Relaxed structures: Ni2In3 with Co on 4 of 8 Ni sites and Sb on 4 of 12 In sites

The cell and atoms relaxed within their starting symmetry. The learned potential PET-MAD chose the sites of any additives.

The crystal (Co4In8Ni4Sb4), relaxed in r2SCAN:
20
Lattice="6.8769 -0.0046 0.0009 2.674 6.3517 -0.0167 2.799 1.8375 8.1195" pbc="T T T"
Sb 6.908 0.065 0.017
Co 4.935 1.699 0.272
In 2.593 3.216 0.583
In 2.892 0.418 1.432
Ni 7.463 1.948 1.792
Sb 5.403 3.575 1.967
Ni 3.494 5.263 2.254
In 8.147 6.852 2.767
Sb 8.36 3.892 3.387
Co 6.158 5.307 3.611
In 4.072 7.121 4.058
Ni 6.281 2.596 4.39
In 4.14 4.196 4.899
In 4.127 1.261 5.251
Co 8.852 2.846 5.753
In 6.898 4.696 6.081
Co 4.776 6.456 6.505
Sb 6.813 1.592 6.786
In 9.668 4.963 7.342
Ni 7.444 6.614 7.847
